Relaxed structures from a DFT study of Zn on Ge's site at the 30° Shockley partial in Ge (Fd-3m)

They can include metastable forms and reference structures, such as a clean host or a free molecule. Learned potentials proposed many of the starting structures, and made any amorphous part.

The defect in the dipole's cell (Ge575Zn, charge +2), relaxed in r2SCAN:
576
Lattice="21.4749 -19.7064 0.976 20.3655 19.7064 -0.8394 0 0 16.0607" pbc="T T T"
Ge 12.511 9.429 -0.346
Ge 28.77 10.246 -0.28
Ge 17.221 6.148 -0.17
Ge 26.493 6.956 -0.187
Ge 19.519 9.419 -0.159
Ge 26.469 9.409 -0.201
Ge 14.848 10.244 -0.227
Ge 21.839 10.232 -0.154
Ge 14.868 12.72 -0.213
Ge 24.162 13.511 -0.153
Ge 21.942 2.859 -0.054
Ge 17.278 3.688 -0.097
Ge 24.247 3.68 -0.078
Ge 24.186 6.137 -0.138
Ge 19.543 6.958 -0.14
Ge 21.846 12.693 -0.124
Ge 17.209 13.528 -0.141
Ge 17.265 15.993 -0.062
Ge 24.204 15.97 -0.08
Ge 19.61 16.809 -0.035
Ge 19.745 -0.416 0.086
Ge 15.199 0.407 0.073
Ge 22.046 0.401 0.065
Ge 12.935 -0.428 0.153
Ge 12.969 -2.9 0.287
Ge 26.892 -2.872 0.267
Ge 29.314 -6.965 0.418
Ge 31.646 -3.627 0.44
Ge 10.744 -6.303 0.459
Ge 31.639 -6.113 0.515
Ge 10.738 -3.894 0.458
Ge 8.408 -7.025 0.582
Ge 6.139 -2.894 0.693
Ge 33.958 -2.754 0.745
Ge 6.206 -0.408 0.869
Ge 3.948 0.428 0.972
Ge 41.29 -0.425 1.109
Ge 39.003 0.415 1.163
Ge 4.236 2.887 1.206
Zn 34.259 -0.399 1.349
Ge 6.604 3.687 1.279
Ge 6.652 6.156 1.371
Ge 34.575 3.743 1.511
Ge 34.589 6.189 1.554
Ge 9 6.942 1.578
Ge 11.345 10.276 1.633
Ge 11.436 2.814 1.75
Ge 32.285 2.913 1.749
Ge 13.71 6.141 1.741
Ge 29.961 6.998 1.681
Ge 29.943 9.441 1.699
Ge 9.602 -0.652 1.789
Ge 13.755 3.674 1.829
Ge 27.668 6.147 1.809
Ge 16.038 6.963 1.821
Ge 16.023 9.43 1.793
Ge 18.352 10.241 1.843
Ge 25.309 10.223 1.814
Ge 25.31 12.676 1.838
Ge 18.456 2.863 1.935
Ge 25.421 2.862 1.93
Ge 20.77 3.678 1.941
Ge 27.718 3.689 1.869
Ge 20.709 6.137 1.878
Ge 23.023 6.951 1.869
Ge 22.997 9.408 1.852
Ge 18.365 12.705 1.87
Ge 20.692 13.518 1.889
Ge 23.07 16.805 1.947
Ge 25.558 0.402 2.025
Ge 20.747 15.979 1.968
Ge 16.286 -0.419 2.133
Ge 23.254 -0.419 2.062
Ge 30.113 -0.384 2.053
Ge 11.749 0.386 2.133
Ge 18.586 0.408 2.091
Ge 18.769 -16.817 2.197
Ge 21.088 -15.986 2.174
Ge 21.067 -3.69 2.209
Ge 16.42 -2.876 2.225
Ge 23.381 -2.876 2.213
Ge 21.144 -13.526 2.256
Ge 16.527 -12.69 2.314
Ge 23.468 -12.711 2.268
Ge 16.526 -10.238 2.339
Ge 23.483 -10.247 2.301
Ge 18.838 -9.421 2.298
Ge 25.811 -9.437 2.345
Ge 18.812 -6.964 2.282
Ge 25.797 -6.971 2.324
Ge 14.171 -6.166 2.348
Ge 21.126 -6.149 2.271
Ge 14.127 -3.711 2.292
Ge 28.083 -3.687 2.317
Ge 28.124 -6.154 2.401
Ge 9.58 -3.009 2.432
Ge 30.397 -2.825 2.378
Ge 30.493 -10.276 2.506
Ge 11.895 -9.465 2.459
Ge 11.88 -7.024 2.479
Ge 32.296 0.55 2.481
Ge 32.834 -6.94 2.556
Ge 7.251 -6.219 2.604
Ge 7.276 -3.778 2.65
Ge 35.171 -6.116 2.74
Ge 35.192 -3.619 2.776
Ge 7.58 0.378 2.794
Ge 37.573 -2.868 2.916
Ge 2.832 -0.428 2.972
Ge 0.548 0.418 3.032
Ge 37.829 -0.407 3.147
Ge 35.57 0.494 3.26
Ge 7.806 2.826 3.271
Ge 35.72 2.925 3.509
Ge 10.178 6.085 3.621
Ge 33.433 7.007 3.576
Ge 10.176 3.587 3.683
Ge 31.116 3.858 3.699
Ge 31.101 6.273 3.699
Ge 12.512 6.944 3.72
Ge 12.512 9.431 3.669
Ge 28.786 10.233 3.732
Ge 17.214 6.143 3.845
Ge 26.505 6.96 3.822
Ge 26.475 9.414 3.812
Ge 14.843 10.26 3.78
Ge 14.855 12.743 3.792
Ge 14.948 2.856 3.88
Ge 28.877 2.88 3.876
Ge 17.271 3.681 3.92
Ge 24.254 3.677 3.934
Ge 24.197 6.136 3.874
Ge 19.537 6.956 3.875
Ge 19.519 9.418 3.853
Ge 21.84 10.233 3.86
Ge 21.853 12.695 3.886
Ge 17.2 13.533 3.874
Ge 24.172 13.512 3.859
Ge 24.226 15.973 3.928
Ge 28.902 0.407 4.023
Ge 21.949 2.86 3.959
Ge 17.249 16 3.952
Ge 19.592 16.812 3.983
Ge 19.793 -0.414 4.088
Ge 26.635 -0.422 4.089
Ge 15.075 0.403 4.12
Ge 22.093 0.403 4.066
Ge 22.223 -16.817 4.176
Ge 17.653 -15.958 4.229
Ge 24.561 -15.988 4.195
Ge 17.592 -3.695 4.233
Ge 24.558 -3.697 4.246
Ge 19.896 -2.871 4.206
Ge 12.768 -0.454 4.23
Ge 17.683 -13.509 4.304
Ge 24.625 -13.525 4.281
Ge 19.995 -12.694 4.271
Ge 26.963 -12.715 4.343
Ge 19.999 -10.237 4.304
Ge 22.317 -9.425 4.305
Ge 15.344 -6.973 4.344
Ge 22.294 -6.966 4.289
Ge 17.65 -6.15 4.291
Ge 24.615 -6.158 4.315
Ge 12.97 -2.902 4.307
Ge 26.874 -2.872 4.284
Ge 13.067 -10.266 4.437
Ge 26.989 -10.243 4.367
Ge 15.367 -9.424 4.356
Ge 29.335 -6.945 4.434
Ge 29.327 -9.43 4.486
Ge 10.699 -6.176 4.482
Ge 31.67 -6.083 4.528
Ge 10.683 -3.713 4.489
Ge 31.681 -3.585 4.454
Ge 8.405 -7.024 4.597
Ge 6.184 -2.927 4.699
Ge 34.072 -2.823 4.828
Ge 6.404 -0.458 4.815
Ge 4.101 0.407 4.934
Ge 32.291 0.643 5.016
Ge 41.214 -0.423 5.153
Ge 38.919 0.426 5.226
Ge 4.26 2.877 5.208
Ge 34.454 -0.395 5.259
Ge 6.619 3.679 5.274
Ge 6.662 6.152 5.374
Ge 34.58 3.802 5.511
Ge 32.287 3 5.64
Ge 34.589 6.23 5.574
Ge 9.005 6.942 5.587
Ge 11.345 10.278 5.648
Ge 29.956 7.007 5.742
Ge 29.943 9.448 5.737
Ge 11.406 2.795 5.78
Ge 13.738 3.656 5.848
Ge 13.7 6.129 5.76
Ge 27.662 6.154 5.831
Ge 16.03 6.958 5.833
Ge 16.019 9.428 5.8
Ge 25.309 10.219 5.828
Ge 18.461 2.864 5.946
Ge 27.709 3.697 5.877
Ge 20.712 6.138 5.889
Ge 23.026 6.95 5.879
Ge 22.997 9.407 5.864
Ge 18.351 10.237 5.854
Ge 18.369 12.701 5.876
Ge 25.304 12.671 5.858
Ge 20.697 13.517 5.898
Ge 23.081 16.807 5.95
Ge 30.245 -0.369 5.966
Ge 25.414 2.864 5.953
Ge 20.773 3.68 5.953
Ge 20.755 15.979 5.971
Ge 16.323 -0.419 6.098
Ge 23.221 -0.42 6.112
Ge 18.614 0.409 6.073
Ge 25.512 0.406 6.092
Ge 18.756 -16.814 6.228
Ge 21.081 -15.984 6.197
Ge 21.063 -3.69 6.228
Ge 16.424 -2.876 6.232
Ge 23.375 -2.877 6.233
Ge 21.137 -13.524 6.274
Ge 16.534 -12.679 6.326
Ge 23.463 -12.704 6.287
Ge 23.484 -10.24 6.317
Ge 18.84 -9.417 6.316
Ge 18.811 -6.962 6.303
Ge 25.807 -6.96 6.338
Ge 21.124 -6.148 6.29
Ge 14.132 -3.713 6.312
Ge 28.102 -3.664 6.326
Ge 11.579 0.359 6.254
Ge 16.528 -10.231 6.355
Ge 11.896 -9.467 6.449
Ge 25.815 -9.428 6.363
Ge 11.884 -7.029 6.444
Ge 14.177 -6.168 6.356
Ge 28.138 -6.137 6.412
Ge 30.435 -2.809 6.393
Ge 30.496 -10.277 6.52
Ge 32.834 -6.941 6.577
Ge 7.244 -6.226 6.625
Ge 9.549 -3.001 6.577
Ge 7.255 -3.788 6.7
Ge 35.177 -6.145 6.782
Ge 35.213 -3.671 6.865
Ge 2.898 -0.425 6.923
Ge 7.398 0.414 6.915
Ge 37.577 -2.879 6.953
Ge 0.608 0.418 6.998
Ge 9.535 -0.648 7.249
Ge 37.744 -0.412 7.228
Ge 7.77 2.847 7.304
Ge 35.445 0.451 7.367
Ge 35.657 2.915 7.495
Ge 10.169 6.088 7.639
Ge 33.429 7.02 7.601
Ge 10.157 3.594 7.705
Ge 31.155 3.71 7.719
Ge 31.134 6.17 7.716
Ge 12.506 6.943 7.736
Ge 12.513 9.427 7.682
Ge 28.771 10.246 7.749
Ge 26.494 6.957 7.842
Ge 26.47 9.41 7.83
Ge 14.851 10.24 7.798
Ge 14.875 12.711 7.813
Ge 14.964 2.856 7.892
Ge 28.868 2.892 7.887
Ge 17.278 3.689 7.931
Ge 17.221 6.149 7.857
Ge 24.186 6.138 7.892
Ge 19.543 6.959 7.888
Ge 19.52 9.42 7.867
Ge 21.84 10.232 7.874
Ge 21.847 12.693 7.902
Ge 17.215 13.519 7.887
Ge 24.162 13.511 7.876
Ge 24.203 15.97 7.947
Ge 29.062 0.441 7.98
Ge 21.941 2.86 7.976
Ge 24.246 3.681 7.952
Ge 17.276 15.98 7.966
Ge 19.617 16.807 7.993
Ge 19.744 -0.415 8.117
Ge 26.757 -0.412 8.074
Ge 15.2 0.407 8.103
Ge 22.044 0.403 8.098
Ge 22.238 -16.818 8.184
Ge 24.575 -15.991 8.198
Ge 19.887 -2.871 8.223
Ge 12.936 -0.428 8.183
Ge 17.614 -15.98 8.253
Ge 17.664 -13.522 8.323
Ge 24.63 -13.527 8.288
Ge 19.983 -12.704 8.29
Ge 19.996 -10.243 8.319
Ge 22.316 -9.427 8.321
Ge 22.299 -6.965 8.303
Ge 24.622 -6.152 8.329
Ge 17.639 -6.148 8.309
Ge 17.583 -3.691 8.251
Ge 24.567 -3.689 8.258
Ge 12.969 -2.9 8.317
Ge 26.891 -2.868 8.297
Ge 26.97 -12.724 8.352
Ge 26.99 -10.249 8.38
Ge 15.361 -9.427 8.374
Ge 15.332 -6.975 8.364
Ge 13.048 -10.242 8.46
Ge 29.326 -9.433 8.499
Ge 29.329 -6.947 8.451
Ge 10.745 -6.304 8.491
Ge 31.663 -6.09 8.548
Ge 10.739 -3.896 8.489
Ge 31.664 -3.593 8.487
Ge 8.408 -7.026 8.611
Ge 6.139 -2.896 8.722
Ge 34.037 -2.831 8.88
Ge 6.209 -0.409 8.894
Ge 3.952 0.428 8.996
Ge 41.301 -0.428 9.132
Ge 39.018 0.416 9.191
Ge 4.238 2.886 9.235
Ge 6.604 3.687 9.308
Ge 34.265 -0.39 9.38
Ge 6.652 6.156 9.4
Ge 34.567 3.764 9.546
Ge 34.586 6.204 9.586
Ge 9 6.941 9.607
Ge 29.955 7.01 9.718
Ge 29.941 9.45 9.735
Ge 11.347 10.271 9.662
Ge 9.602 -0.653 9.818
Ge 11.436 2.813 9.779
Ge 32.263 2.992 9.768
Ge 13.711 6.14 9.77
Ge 27.664 6.153 9.842
Ge 16.039 6.96 9.849
Ge 16.026 9.424 9.82
Ge 25.309 10.223 9.845
Ge 13.755 3.673 9.858
Ge 27.712 3.696 9.902
Ge 20.709 6.139 9.908
Ge 23.024 6.952 9.9
Ge 22.997 9.41 9.882
Ge 18.354 10.236 9.872
Ge 18.37 12.699 9.899
Ge 25.309 12.677 9.868
Ge 20.696 13.515 9.918
Ge 18.456 2.866 9.965
Ge 25.417 2.865 9.962
Ge 20.771 3.68 9.973
Ge 20.75 15.975 9.998
Ge 23.073 16.804 9.976
Ge 23.25 -0.418 10.096
Ge 30.098 -0.393 10.067
Ge 18.586 0.41 10.123
Ge 25.55 0.406 10.061
Ge 18.768 -16.819 10.23
Ge 21.089 -15.988 10.204
Ge 21.065 -3.69 10.239
Ge 23.379 -2.875 10.243
Ge 16.286 -0.417 10.164
Ge 11.749 0.385 10.163
Ge 21.142 -13.527 10.286
Ge 16.527 -12.689 10.347
Ge 23.468 -12.711 10.299
Ge 23.484 -10.246 10.331
Ge 18.837 -9.421 10.329
Ge 18.812 -6.964 10.313
Ge 21.125 -6.148 10.301
Ge 14.126 -3.71 10.323
Ge 28.085 -3.68 10.346
Ge 16.42 -2.874 10.257
Ge 16.525 -10.238 10.37
Ge 25.813 -9.435 10.376
Ge 25.8 -6.968 10.353
Ge 14.171 -6.165 10.38
Ge 28.128 -6.148 10.431
Ge 30.407 -2.825 10.426
Ge 32.253 0.634 10.409
Ge 30.494 -10.278 10.536
Ge 11.894 -9.462 10.497
Ge 11.88 -7.022 10.515
Ge 9.58 -3.01 10.462
Ge 32.841 -6.949 10.59
Ge 7.251 -6.221 10.636
Ge 7.275 -3.78 10.68
Ge 35.191 -6.164 10.787
Ge 7.579 0.376 10.824
Ge 35.237 -3.697 10.868
Ge 37.607 -2.899 10.958
Ge 2.844 -0.429 10.995
Ge 0.563 0.414 11.056
Ge 37.903 -0.442 11.188
Ge 35.645 0.387 11.302
Ge 7.804 2.824 11.3
Ge 35.704 2.872 11.497
Ge 33.435 6.998 11.616
Ge 10.175 3.584 11.713
Ge 31.107 3.871 11.744
Ge 10.177 6.082 11.65
Ge 31.096 6.281 11.737
Ge 12.512 9.424 11.699
Ge 12.511 6.939 11.75
Ge 26.474 9.417 11.845
Ge 14.849 10.237 11.815
Ge 28.785 10.233 11.769
Ge 14.87 12.708 11.833
Ge 14.948 2.857 11.911
Ge 28.873 2.885 11.908
Ge 17.214 6.144 11.876
Ge 24.196 6.138 11.907
Ge 19.537 6.957 11.906
Ge 26.504 6.963 11.857
Ge 19.519 9.418 11.885
Ge 21.84 10.233 11.891
Ge 21.854 12.695 11.918
Ge 17.208 13.515 11.908
Ge 24.172 13.512 11.89
Ge 21.949 2.862 11.991
Ge 17.27 3.682 11.951
Ge 24.255 3.679 11.968
Ge 17.261 15.976 11.999
Ge 24.225 15.974 11.96
Ge 19.6 16.804 12.017
Ge 19.792 -0.413 12.12
Ge 26.647 -0.417 12.118
Ge 22.093 0.405 12.101
Ge 28.917 0.412 12.051
Ge 22.225 -16.819 12.206
Ge 24.562 -15.99 12.224
Ge 19.895 -2.87 12.236
Ge 15.073 0.404 12.152
Ge 17.637 -15.986 12.263
Ge 17.673 -13.527 12.334
Ge 24.625 -13.526 12.31
Ge 19.988 -12.705 12.302
Ge 19.995 -10.244 12.333
Ge 22.314 -9.43 12.335
Ge 22.292 -6.968 12.318
Ge 17.65 -6.151 12.322
Ge 24.614 -6.158 12.344
Ge 17.592 -3.695 12.264
Ge 24.557 -3.697 12.273
Ge 12.969 -2.901 12.339
Ge 26.872 -2.869 12.313
Ge 12.766 -0.453 12.261
Ge 26.963 -12.717 12.372
Ge 26.988 -10.245 12.397
Ge 15.367 -9.426 12.388
Ge 15.344 -6.974 12.376
Ge 13.069 -10.272 12.475
Ge 29.326 -9.433 12.515
Ge 29.334 -6.949 12.464
Ge 10.698 -6.175 12.516
Ge 10.682 -3.711 12.521
Ge 31.688 -3.599 12.494
Ge 8.404 -7.023 12.631
Ge 31.671 -6.094 12.557
Ge 6.184 -2.927 12.73
Ge 6.404 -0.458 12.847
Ge 34.08 -2.852 12.869
Ge 4.1 0.406 12.966
Ge 32.339 0.613 12.984
Ge 41.251 -0.432 13.181
Ge 38.976 0.414 13.248
Ge 4.259 2.876 13.239
Ge 34.496 -0.431 13.305
Ge 6.619 3.676 13.304
Ge 6.66 6.149 13.404
Ge 34.597 3.743 13.537
Ge 34.6 6.19 13.601
Ge 9.004 6.938 13.617
Ge 32.297 2.969 13.656
Ge 11.344 10.27 13.678
Ge 11.405 2.796 13.811
Ge 13.699 6.129 13.791
Ge 29.959 7.001 13.784
Ge 16.021 9.422 13.838
Ge 29.944 9.444 13.774
Ge 13.737 3.656 13.88
Ge 27.713 3.696 13.913
Ge 20.711 6.138 13.92
Ge 27.662 6.153 13.864
Ge 16.03 6.954 13.868
Ge 23.024 6.951 13.911
Ge 22.996 9.408 13.896
Ge 18.352 10.234 13.889
Ge 25.307 10.22 13.861
Ge 18.37 12.697 13.916
Ge 25.303 12.673 13.89
Ge 20.698 13.515 13.932
Ge 30.279 -0.378 13.978
Ge 18.461 2.865 13.978
Ge 25.417 2.863 13.986
Ge 20.773 3.68 13.985
Ge 20.757 15.976 14.009
Ge 23.082 16.806 13.984
Ge 16.322 -0.419 14.129
Ge 23.229 -0.419 14.142
Ge 18.613 0.409 14.105
Ge 25.524 0.405 14.124
Ge 21.082 -15.986 14.226
Ge 18.761 -16.82 14.256
Ge 21.138 -13.526 14.305
Ge 23.463 -12.706 14.317
Ge 23.483 -10.242 14.347
Ge 18.839 -9.422 14.346
Ge 18.81 -6.965 14.333
Ge 21.124 -6.15 14.32
Ge 14.132 -3.713 14.343
Ge 21.064 -3.691 14.258
Ge 16.424 -2.877 14.263
Ge 23.376 -2.877 14.263
Ge 11.577 0.359 14.286
Ge 16.534 -12.691 14.356
Ge 16.527 -10.239 14.386
Ge 25.813 -9.431 14.392
Ge 25.804 -6.963 14.366
Ge 14.176 -6.169 14.387
Ge 28.134 -6.142 14.44
Ge 28.095 -3.668 14.351
Ge 30.427 -2.824 14.422
Ge 11.896 -9.471 14.482
Ge 11.884 -7.03 14.476
Ge 30.493 -10.281 14.55
Ge 32.83 -6.949 14.61
Ge 9.548 -2.999 14.608
Ge 7.242 -6.225 14.658
Ge 7.254 -3.787 14.732
Ge 35.177 -6.169 14.805
Ge 35.2 -3.702 14.909
Ge 7.395 0.414 14.949
Ge 37.569 -2.885 14.978
Ge 2.9 -0.425 14.96
Ge 0.611 0.414 15.035
Ge 37.777 -0.412 15.221
Ge 9.533 -0.647 15.281
Ge 7.769 2.847 15.335
Ge 35.484 0.365 15.447
Ge 35.674 2.859 15.53
Ge 33.437 6.997 15.625
Ge 10.157 3.594 15.736
Ge 10.168 6.089 15.671
Ge 31.147 6.138 15.747
Ge 31.179 3.666 15.758
Ge 12.506 6.943 15.768
Ge 14.963 2.856 15.923
Ge 28.879 2.883 15.917
Ge 29.095 0.434 16.009
Ge 26.779 -0.416 16.101
Ge 22.237 -16.82 16.214
Ge 24.572 -15.995 16.228
Ge 17.61 -15.987 16.281
Ge 24.628 -13.531 16.319
Ge 19.985 -12.705 16.32
Ge 19.997 -10.244 16.349
Ge 22.299 -6.965 16.333
Ge 17.639 -6.151 16.338
Ge 17.583 -3.693 16.28
Ge 24.568 -3.689 16.287
Ge 19.887 -2.873 16.253
Ge 17.668 -13.527 16.354
Ge 26.967 -12.73 16.382
Ge 26.984 -10.257 16.41
Ge 15.361 -9.432 16.402
Ge 22.317 -9.427 16.351
Ge 15.332 -6.978 16.393
Ge 24.622 -6.153 16.359
Ge 13.053 -10.257 16.486
Ge 29.318 -9.446 16.529
